Relaxed structures from a DFT study of interstitial H near the interface of amorphous HfO2 on amorphous Al2O3

They can include metastable forms and reference structures, such as a clean host or a free molecule. Learned potentials proposed many of the starting structures, and made any amorphous part.

A periodic cell (Al52HHf40O158, charge -1), relaxed in r2SCAN:
251
Lattice="11 0 0 0 11 0 0 0 23.3476" pbc="T T T"
Al 7.702 5.721 0.024
O 0.8 4.721 0.151
Hf 10.91 6.79 0.316
Hf 4.923 2.297 0.45
O 2.323 0.15 0.484
O 9.746 3.066 0.532
O 3.778 5.689 0.577
O 6.779 7.19 0.659
Hf 8.241 1.801 0.807
Hf 4.244 10.188 1.052
O 9.595 8.092 1.245
Hf 7.752 8.937 1.169
O 4.209 8.065 1.427
O 8.533 10.93 1.504
O 0.97 2.01 1.584
O 1.181 8.262 1.557
O 7.463 5.018 1.655
O 5.084 3.817 1.926
O 4.295 1.205 1.972
Hf 5.381 5.86 1.963
O 6.087 9.919 1.972
O 10.145 5.627 2.112
Hf 0.055 3.842 2.158
H 10.255 10.791 2.409
O 6.948 1.765 2.493
Hf 2.342 0.98 2.78
O 3.039 10.103 2.765
O 1.729 4.308 3.005
O 10.96 10.408 2.966
Hf 2.798 8.077 3.114
Hf 10.641 8.268 3.063
O 8.24 9.069 3.221
O 3.869 6.364 3.322
Hf 8.449 5.276 3.398
O 9.548 3.447 3.526
Hf 7.232 10.935 3.457
O 6.575 6.484 3.563
Hf 5.339 2.737 3.687
O 1.219 7.006 3.776
O 3.56 1.917 4.174
O 9.394 7.001 4.186
O 7.095 3.942 4.353
O 8.912 0.557 4.466
O 1.296 1.083 4.487
O 4.524 4.344 4.555
Hf 2.549 5.253 4.563
Hf 7.453 7.954 4.797
O 6.376 9.792 4.934
O 3.221 8.572 4.979
O 10.871 8.996 5.033
O 6.462 1.525 5.069
Hf 8.442 2.494 5.068
Hf 10.794 0.011 5.241
O 1.941 3.578 5.583
Hf 5.695 5.583 5.685
O 7.749 6.027 5.748
O 5.752 7.596 5.939
O 4.167 0.282 6.106
Hf 2.61 1.657 6.093
O 10.278 2.033 6.127
O 10.052 5.031 6.055
O 1.325 6.044 6.12
Hf 10.565 7.18 6.066
Hf 4.617 9.293 6.096
O 8.614 8.558 6.269
O 3.804 5.876 6.496
O 1.41 10.983 6.722
O 8.094 3.161 6.911
O 4.387 2.852 6.976
Hf 0.644 4.147 7.005
Hf 5.652 1.25 7.179
O 9.9 10.616 7.324
O 7.73 0.827 7.447
O 0.94 8.189 7.356
Hf 8.443 5.092 7.469
Hf 7.919 9.843 7.548
O 6.293 5.027 7.553
Hf 2.55 6.937 7.713
O 1.598 2.412 7.821
O 5.864 10.147 7.754
O 9.647 6.859 7.852
O 3.692 8.692 7.89
Hf 9.46 1.758 8.021
Hf 0.648 9.96 8.277
O 10.08 3.785 8.39
O 1.491 5.314 8.443
Hf 4.886 4.042 8.618
O 3.875 0.822 8.684
O 6.01 2.357 8.918
O 10.997 0.806 9.335
O 4.106 5.904 9.303
O 8.387 9.232 9.335
Hf 4.282 9.951 9.438
O 8.383 5.457 9.525
Hf 2.198 1.661 9.617
O 3.19 3.508 9.685
O 2.114 10.348 9.715
Hf 9.455 7.317 9.837
O 10.985 8.689 9.884
O 8.872 2.152 9.952
O 2.215 7.29 9.961
O 5.784 8.452 10.027
Hf 2.171 5.204 10.32
Hf 9.571 4.018 10.487
O 5.854 10.944 10.459
O 0.785 3.738 10.551
O 5.611 3.99 10.777
Hf 5.572 1.896 10.853
Hf 4.518 7.139 10.867
O 10.549 6.024 10.984
Hf 7.257 9.586 11.044
O 3.62 8.962 11.23
Hf 10.19 0.82 11.257
O 3.693 1.492 11.252
Hf 1.502 8.877 11.311
O 8.382 7.843 11.466
O 1.266 1.419 11.592
O 8.264 0.246 11.751
O 8.249 4.42 12.026
Al 6.517 4.746 12.038
O 3.212 5.928 12.016
O 6.134 6.487 12.011
O 10.142 2.67 12.096
O 10.97 10.093 12.09
Al 0.849 3.147 12.231
Al 2.728 1.187 12.733
O 6.485 2.056 12.655
Al 10.741 6.254 12.748
O 1.109 7.433 12.815
Al 7.486 7.311 12.95
O 6.847 9.072 12.982
O 0.631 4.751 13.095
O 2.115 10.447 13.227
Al 8.137 1.31 13.301
O 2.23 2.89 13.358
O 9.065 6.319 13.544
O 4.253 0.607 13.626
Al 2.724 6.593 13.622
O 9.827 0.712 13.678
O 6.58 4.579 13.831
Al 0.331 10.65 13.856
Al 8.367 4.521 13.955
O 3.529 8.179 13.985
Al 5.639 1.511 14.137
O 8.635 2.789 14.28
Al 3.57 10.001 14.261
O 7.028 0.443 14.492
O 4.362 5.838 14.467
Al 1.526 4.068 14.687
O 6.742 7.28 14.719
Al 6.832 9.679 14.653
O 0.868 1.181 14.885
Al 10.223 2.098 14.908
Al 4.882 7.502 14.997
Al 5.386 4.583 15.115
O 1.938 5.825 15.075
O 10.813 9.612 15.195
O 5.261 2.758 15.33
O 5.175 9.462 15.289
O 10.836 3.791 15.352
O 8.221 9.146 15.613
O 8.429 5.178 15.778
O 3.081 10.804 15.787
Al 8.201 7.261 15.858
Al 2.185 1.341 16.048
O 2.406 3.183 15.995
O 9.972 7.066 16.188
O 9.663 1.185 16.311
Al 9.329 10.389 16.335
Al 10.245 5.168 16.437
Al 0.053 8.435 16.488
O 4.249 7.321 16.656
O 5.861 4.92 16.836
Al 2.295 6.254 16.816
Al 4.345 10.263 17.008
Al 5.554 2.308 17.079
O 1.629 7.936 17.137
O 5.387 0.628 17.313
O 7.28 2.811 17.322
Al 7.611 4.63 17.307
O 0.707 5.552 17.365
O 7.343 7.113 17.451
Al 8.542 1.622 17.561
O 10.388 9.711 17.626
O 8.037 10.944 17.588
O 2.443 1.541 17.762
Al 2.603 3.365 17.816
Al 5.582 7.529 17.775
O 9.574 4.352 17.929
O 3.164 5.173 17.933
O 5.504 9.252 18.046
O 4.455 3.128 18.149
O 2.964 10.117 18.233
Al 4.857 4.849 18.455
Al 2.096 8.705 18.653
Al 6.857 10.235 18.654
O 1.154 3.573 18.934
Al 0.162 5.086 19.033
O 9.218 1.986 19.125
O 7.57 5.044 19.078
O 5.325 6.479 19.133
Al 7.981 6.922 19.205
Al 10.712 10.42 19.239
Al 2.712 0.607 19.279
O 9.714 6.765 19.352
O 7.721 8.837 19.431
Al 8.853 3.794 19.56
O 0.88 0.664 19.653
O 0.669 8.998 19.668
O 3.062 7.992 19.917
O 6.76 0.442 20.044
O 1.059 6.318 20.051
Al 0.956 2.387 20.238
O 2.743 2.157 20.294
O 5.116 4.367 20.352
Al 10.857 7.575 20.356
O 9.456 10.696 20.422
Al 8.326 1.226 20.531
O 3.816 10.785 20.513
O 10.298 4.177 20.566
O 7.853 2.979 20.791
Al 5.725 6.04 20.904
Al 2.601 6.51 20.884
O 7.258 6.963 20.926
Al 4.062 9.02 20.973
Al 3.741 3.303 21.096
Al 7.261 8.694 21.123
Al 5.367 0.341 21.253
O 2.761 4.808 21.344
O 5.718 9.434 21.302
O 5.143 2.198 21.489
Al 6.423 3.469 21.566
O 4.404 7.012 21.637
O 0.527 2.413 22.002
O 10.662 8.189 21.988
Al 9.458 10.437 22.168
O 8.526 0.955 22.319
O 6.415 5.071 22.324
Al 10.412 3.977 22.41
O 8.168 9.282 22.512
O 1.966 7.025 22.582
O 3.37 9.113 22.656
O 9.359 5.525 22.775
O 3.291 3.1 22.998
O 10.967 10.799 22.965
O 5.266 0.34 23.068
Al 2.547 4.708 23.121
Hf 1.278 9.187 23.067
Al 3.665 7.335 23.241
Al 0.993 1.251 23.317
O 6.791 2.781 23.259

A periodic cell (Al52HHf40O158, net moment 1 μB), relaxed in r2SCAN:
251
Lattice="11 0 0 0 11 0 0 0 23.3476" pbc="T T T"
Al 3.323 7.159 0.005
O 0.768 4.519 0.161
Hf 0.058 6.554 0.286
Hf 1.231 9.489 0.277
Hf 4.71 2.303 0.436
O 2.45 0.167 0.512
O 9.684 3.077 0.509
O 3.768 5.454 0.519
O 7.135 7.266 0.621
Hf 8.178 1.848 0.814
Hf 4.525 9.987 0.959
O 1.773 7.615 1.142
Hf 8.072 8.949 1.093
O 10.059 8.234 1.186
O 4.436 7.834 1.306
O 8.605 10.989 1.482
O 7.482 4.978 1.588
O 1.012 1.932 1.681
O 6.322 9.836 1.789
Hf 5.354 5.828 1.853
O 4.421 1.164 2.009
O 5.068 3.767 1.951
O 10.179 5.613 2.012
Hf 0.075 3.759 2.16
O 0.977 9.851 2.326
O 7.06 1.77 2.618
O 3.476 9.942 2.661
Hf 2.391 0.735 2.754
O 1.637 4.422 3.055
Hf 2.87 8.011 3.062
H 10.566 10.628 3.064
Hf 10.61 8.423 3.197
O 8.41 9.041 3.185
Hf 8.435 5.263 3.331
O 3.877 6.29 3.303
Hf 7.347 10.897 3.383
O 9.537 3.466 3.531
O 6.588 6.456 3.491
Hf 5.293 2.643 3.66
O 1.129 7.238 3.667
O 3.489 1.841 4.139
O 9.411 6.974 4.173
O 7.079 3.969 4.341
O 1.283 0.853 4.44
O 8.895 0.55 4.545
O 4.506 4.24 4.602
Hf 2.609 5.153 4.612
Hf 7.435 7.926 4.74
O 6.31 9.739 4.711
O 3.182 8.514 4.959
Hf 8.372 2.512 5.06
O 10.77 9.129 5.075
O 6.425 1.56 5.15
Hf 10.753 0.112 5.45
O 1.895 3.509 5.567
Hf 5.71 5.543 5.653
O 7.739 6.045 5.753
O 5.729 7.571 5.862
O 1.322 6.055 6.033
Hf 4.613 9.274 6.016
O 4.156 0.253 6.074
Hf 2.615 1.622 6.1
O 10.044 5.076 6.12
Hf 10.527 7.172 6.092
O 10.28 2.083 6.173
O 8.537 8.606 6.229
O 3.804 5.841 6.48
O 1.396 0.017 6.817
O 8.089 3.174 6.913
O 4.326 2.814 6.99
Hf 0.623 4.121 7.009
Hf 5.632 1.233 7.183
O 0.911 8.19 7.338
O 9.885 10.63 7.403
O 7.708 0.827 7.51
O 6.27 5.006 7.532
Hf 8.415 5.109 7.49
Hf 7.911 9.839 7.591
Hf 2.547 6.945 7.665
O 5.865 10.11 7.676
O 1.587 2.423 7.832
O 3.689 8.687 7.842
O 9.581 6.923 7.858
Hf 9.415 1.79 8.079
Hf 0.631 9.936 8.349
O 10.058 3.803 8.416
O 1.482 5.327 8.399
O 3.849 0.782 8.649
Hf 4.854 4.03 8.612
O 5.979 2.358 8.918
O 4.1 5.902 9.293
O 10.982 0.816 9.368
O 8.384 9.242 9.378
Hf 4.271 9.924 9.414
O 8.365 5.477 9.541
Hf 2.2 1.651 9.608
O 3.164 3.513 9.685
O 2.11 10.336 9.738
O 2.206 7.306 9.929
Hf 9.421 7.329 9.867
O 10.975 8.685 9.917
O 8.84 2.177 9.987
O 5.785 8.448 10.012
Hf 2.161 5.231 10.295
O 5.85 10.944 10.408
Hf 9.567 4.045 10.517
O 0.762 3.786 10.557
O 5.603 3.987 10.784
Hf 5.598 1.895 10.87
Hf 4.529 7.128 10.862
O 10.521 6.046 11.007
Hf 7.235 9.6 11.068
O 3.713 1.491 11.235
O 3.628 8.949 11.226
Hf 10.182 0.832 11.289
Hf 1.51 8.882 11.341
O 8.363 7.861 11.496
O 1.277 1.443 11.583
O 8.238 0.266 11.769
O 8.237 4.428 12.047
O 3.2 5.944 12.006
O 6.128 6.487 12.027
O 10.149 2.685 12.112
Al 6.502 4.743 12.055
O 10.972 10.109 12.103
Al 0.857 3.168 12.224
Al 2.738 1.206 12.719
O 6.468 2.077 12.694
Al 10.736 6.268 12.768
O 1.108 7.444 12.827
Al 7.472 7.319 12.975
O 6.819 9.085 13.001
O 0.625 4.764 13.102
O 2.123 10.455 13.211
Al 8.119 1.324 13.327
O 2.236 2.907 13.353
O 4.249 0.638 13.638
O 9.059 6.328 13.564
Al 2.732 6.606 13.622
O 9.815 0.718 13.689
O 6.569 4.579 13.852
Al 0.333 10.66 13.869
Al 8.36 4.532 13.971
O 3.535 8.192 13.993
Al 5.623 1.543 14.188
O 8.627 2.8 14.299
Al 3.572 10.015 14.254
O 7.015 0.469 14.528
O 4.361 5.857 14.482
Al 1.518 4.083 14.671
O 6.743 7.287 14.74
Al 6.827 9.705 14.667
O 0.865 1.194 14.881
Al 10.218 2.104 14.914
Al 4.887 7.523 15.015
Al 5.375 4.601 15.129
O 1.939 5.835 15.068
O 10.823 9.624 15.211
O 10.833 3.795 15.349
O 5.172 9.492 15.299
O 5.221 2.789 15.396
O 8.223 9.165 15.612
O 8.42 5.188 15.794
O 3.072 10.811 15.773
Al 8.205 7.284 15.878
Al 2.191 1.342 16.033
O 2.406 3.196 15.982
O 9.979 7.062 16.206
O 9.657 1.2 16.328
Al 9.323 10.402 16.349
Al 10.249 5.171 16.432
Al 0.054 8.439 16.501
O 4.297 7.335 16.68
Al 2.283 6.253 16.805
O 5.85 4.885 16.877
Al 4.343 10.297 16.996
O 1.623 7.914 17.148
Al 5.513 2.386 17.165
Al 7.634 4.656 17.33
O 0.733 5.494 17.349
O 5.31 0.711 17.353
O 7.253 2.843 17.367
O 7.36 7.166 17.478
Al 8.522 1.647 17.567
O 10.347 9.681 17.635
O 8.015 10.971 17.602
O 2.491 1.548 17.742
Al 2.539 3.387 17.775
Al 5.614 7.615 17.804
O 9.595 4.376 17.939
O 3.197 5.171 17.898
O 5.519 9.329 18.028
O 2.955 10.067 18.194
O 4.414 3.16 18.414
Al 4.908 4.977 18.452
Al 2.116 8.653 18.681
Al 6.858 10.264 18.687
O 1.175 3.537 18.951
Al 0.168 5.04 19.026
O 9.146 2.05 19.137
O 7.625 5.13 19.069
Al 2.696 0.506 19.243
O 5.328 6.581 19.171
Al 10.698 10.37 19.236
Al 8.014 6.984 19.263
O 9.732 6.896 19.515
O 7.653 8.877 19.499
O 0.865 0.628 19.552
Al 8.828 3.843 19.586
O 0.689 8.987 19.686
O 3.074 7.915 19.929
O 1.124 6.257 19.957
O 6.715 0.438 20.091
Al 1.01 2.299 20.201
O 2.763 1.986 20.289
O 5.366 4.439 20.268
Al 3.988 3.21 20.384
O 9.463 10.783 20.401
Al 8.277 1.282 20.535
O 10.275 4.237 20.548
Al 0.013 7.555 20.471
O 3.804 10.646 20.523
Al 2.7 6.309 20.77
O 7.849 3.046 20.861
Al 5.74 6.098 20.977
O 7.277 6.995 20.996
O 2.992 4.532 21.114
Al 4.005 8.889 21.119
Al 7.267 8.733 21.211
Al 5.298 0.32 21.256
O 5.082 2.251 21.42
O 5.68 9.384 21.548
Al 6.398 3.501 21.642
O 4.338 6.971 21.707
O 0.497 2.423 21.913
Al 9.554 10.639 22.149
O 0.09 8.104 22.185
O 8.483 1.02 22.316
Al 10.393 3.884 22.355
O 6.411 5.111 22.406
O 1.948 6.35 22.416
O 8.406 9.314 22.444
O 9.46 5.558 22.727
O 3.13 8.972 22.747
Al 2.515 4.573 22.893
O 0.092 10.966 22.9
O 5.191 0.407 23.036
O 2.841 2.811 23.231
Al 1.37 1.56 23.285
O 6.638 2.742 23.3
Al 7.789 5.737 23.335

A periodic cell (Al52HHf40O158, charge +1), relaxed in r2SCAN:
251
Lattice="11 0 0 0 11 0 0 0 23.3476" pbc="T T T"
Al 7.734 5.751 0.005
O 0.749 4.579 0.116
Hf 10.995 6.596 0.222
Hf 1.218 9.597 0.232
O 2.394 0.282 0.341
Hf 4.728 2.294 0.441
O 9.663 3.094 0.518
O 3.871 5.49 0.509
O 6.862 7.199 0.653
Hf 8.17 1.827 0.794
Hf 4.412 10.084 0.989
O 9.666 7.972 1.136
Hf 7.875 8.897 1.096
O 1.275 7.835 1.411
O 4.305 7.89 1.38
O 8.572 10.935 1.458
O 0.982 1.994 1.634
O 7.514 4.992 1.625
Hf 5.396 5.804 1.899
O 6.169 9.854 1.904
H 10.413 10.601 1.93
O 4.345 1.067 1.973
O 5.084 3.727 1.975
O 10.307 5.72 2.099
O 0.225 10.079 2.107
Hf 0.068 3.822 2.151
O 2.886 9.923 2.367
O 7.021 1.735 2.568
Hf 2.337 0.892 2.744
O 1.686 4.339 3.042
Hf 10.644 8.064 2.991
Hf 2.875 7.946 3.061
O 8.338 9.005 3.151
O 3.905 6.248 3.317
Hf 8.405 5.233 3.41
Hf 7.36 10.89 3.414
O 9.556 3.471 3.52
O 6.577 6.446 3.541
Hf 5.345 2.66 3.716
O 1.255 7.068 3.821
O 3.511 1.855 4.131
O 9.399 6.931 4.171
O 9.007 0.528 4.438
O 1.266 0.845 4.408
O 7.102 3.919 4.351
O 4.527 4.244 4.634
Hf 2.587 5.159 4.618
Hf 7.471 7.933 4.758
O 3.349 8.716 4.777
O 10.82 9.073 4.788
O 6.433 9.772 4.862
O 6.506 1.509 5.116
Hf 8.457 2.465 5.066
Hf 10.795 10.986 5.428
O 1.917 3.496 5.576
Hf 5.699 5.572 5.677
O 7.75 6.013 5.734
O 5.79 7.599 5.924
O 4.21 0.279 6.08
Hf 2.639 1.616 6.122
O 10.048 5.036 6.072
O 1.316 5.999 6.103
Hf 10.549 7.162 6.054
Hf 4.663 9.294 6.07
O 10.293 2.024 6.156
O 8.665 8.563 6.205
O 3.792 5.942 6.429
O 1.433 10.976 6.783
O 8.099 3.139 6.905
O 4.366 2.81 7.009
Hf 0.633 4.112 7.016
Hf 5.677 1.234 7.202
O 0.924 8.202 7.274
O 9.927 10.571 7.359
O 7.76 0.788 7.483
O 6.271 4.997 7.53
Hf 8.434 5.075 7.471
Hf 7.929 9.801 7.54
Hf 2.529 6.929 7.702
O 5.886 10.12 7.72
O 1.597 2.393 7.828
O 9.632 6.865 7.837
O 3.672 8.696 7.83
Hf 9.459 1.757 8.069
O 10.068 3.78 8.4
O 1.491 5.295 8.426
Hf 0.66 9.922 8.355
O 3.862 0.778 8.657
Hf 4.899 4.009 8.663
O 6.022 2.323 8.944
O 4.113 5.884 9.291
O 8.385 9.212 9.33
O 10.987 0.78 9.353
Hf 4.275 9.916 9.428
O 8.371 5.454 9.519
Hf 2.213 1.645 9.622
O 3.178 3.499 9.681
O 2.123 10.332 9.745
Hf 9.433 7.301 9.841
O 2.21 7.288 9.918
O 10.99 8.664 9.892
O 8.87 2.154 9.975
O 5.784 8.434 10.004
Hf 2.17 5.204 10.311
O 5.836 10.918 10.44
Hf 9.567 4.027 10.514
O 0.772 3.755 10.552
O 5.606 3.964 10.787
Hf 5.602 1.862 10.893
Hf 4.534 7.116 10.863
O 10.523 6.024 10.995
Hf 7.25 9.58 11.044
O 3.709 1.487 11.242
O 3.625 8.932 11.228
Hf 10.18 0.823 11.287
Hf 1.51 8.869 11.347
O 8.369 7.839 11.466
O 1.274 1.426 11.586
O 8.235 0.257 11.754
O 8.234 4.413 12.042
O 3.201 5.937 12.005
O 6.131 6.468 12.018
O 10.148 2.678 12.112
Al 6.5 4.724 12.061
O 10.972 10.092 12.091
Al 0.856 3.152 12.227
Al 2.735 1.195 12.727
O 6.47 2.067 12.705
Al 10.727 6.255 12.759
O 1.1 7.43 12.816
Al 7.477 7.307 12.954
O 6.833 9.072 12.977
O 0.628 4.757 13.094
O 2.119 10.443 13.217
Al 8.118 1.307 13.327
O 2.237 2.9 13.354
O 4.252 0.622 13.628
O 9.05 6.319 13.552
Al 2.72 6.595 13.62
O 9.816 0.71 13.675
O 6.558 4.554 13.854
Al 0.329 10.651 13.864
Al 8.351 4.519 13.975
O 3.523 8.18 13.987
Al 5.623 1.52 14.194
O 8.624 2.787 14.297
Al 3.573 10.006 14.258
O 7.015 0.446 14.524
O 4.348 5.832 14.471
Al 1.51 4.087 14.67
O 6.73 7.285 14.719
Al 6.818 9.678 14.65
O 0.862 1.194 14.871
Al 10.218 2.104 14.906
Al 4.873 7.502 14.999
Al 5.354 4.571 15.126
O 1.921 5.84 15.073
O 10.811 9.623 15.205
O 5.161 9.481 15.289
O 5.215 2.751 15.417
O 10.828 3.801 15.352
O 8.212 9.153 15.607
O 8.406 5.184 15.785
O 3.082 10.835 15.775
Al 8.195 7.274 15.855
Al 2.176 1.356 16.032
O 2.397 3.206 15.982
O 9.965 7.061 16.193
O 9.661 1.201 16.321
Al 9.302 10.403 16.338
Al 10.24 5.178 16.435
Al 0.033 8.44 16.495
O 4.263 7.308 16.66
Al 2.278 6.272 16.805
O 5.824 4.875 16.868
Al 4.314 10.303 17.008
O 1.609 7.934 17.149
Al 5.506 2.367 17.193
Al 7.61 4.675 17.326
O 5.334 0.68 17.431
O 7.244 2.849 17.388
O 0.71 5.535 17.375
O 7.337 7.139 17.449
Al 8.527 1.659 17.555
O 10.323 9.682 17.627
O 7.998 10.989 17.578
O 2.452 1.564 17.747
Al 2.508 3.403 17.778
Al 5.589 7.595 17.775
O 9.567 4.39 17.939
O 3.164 5.176 17.911
O 5.464 9.302 18.011
O 2.925 10.098 18.208
O 4.382 3.152 18.408
Al 4.875 4.963 18.436
Al 6.778 10.315 18.619
Al 2.083 8.683 18.675
O 1.137 3.574 18.952
Al 0.126 5.082 19.045
O 9.159 2.039 19.133
O 7.596 5.141 19.076
O 5.303 6.569 19.145
Al 8 7.007 19.225
Al 10.65 10.388 19.226
Al 2.643 0.542 19.251
O 7.602 8.9 19.425
O 9.722 6.907 19.479
O 0.811 0.652 19.553
Al 8.794 3.837 19.57
O 0.658 9.013 19.681
O 3.023 7.94 19.945
O 6.671 0.461 20.065
O 1.067 6.258 20.073
Al 0.94 2.329 20.183
O 2.7 2.031 20.304
O 5.32 4.431 20.257
Al 3.926 3.248 20.421
O 9.394 10.745 20.39
Al 8.25 1.268 20.509
Al 10.967 7.598 20.461
O 3.745 10.698 20.534
O 10.223 4.247 20.552
O 7.803 3.02 20.82
Al 2.666 6.357 20.813
Al 5.771 6.087 20.912
O 7.274 7.025 20.959
Al 7.215 8.764 21.13
Al 3.969 8.952 21.08
Al 5.272 0.336 21.24
O 2.958 4.598 21.171
O 5.022 2.272 21.461
O 5.638 9.417 21.469
Al 6.375 3.494 21.622
O 4.39 6.995 21.652
O 0.467 2.461 21.909
Al 9.452 10.581 22.14
O 0.049 8.151 22.18
O 8.434 1.007 22.299
Al 10.349 3.904 22.351
O 6.432 5.103 22.35
O 8.273 9.293 22.451
O 2.027 6.494 22.559
O 9.401 5.554 22.753
O 3.153 8.977 22.764
O 10.995 10.916 22.834
Al 2.532 4.657 22.948
O 5.201 0.392 23.032
Al 1.415 1.709 23.241
O 6.636 2.753 23.294
O 2.868 2.908 23.28
Al 3.568 7.181 23.252
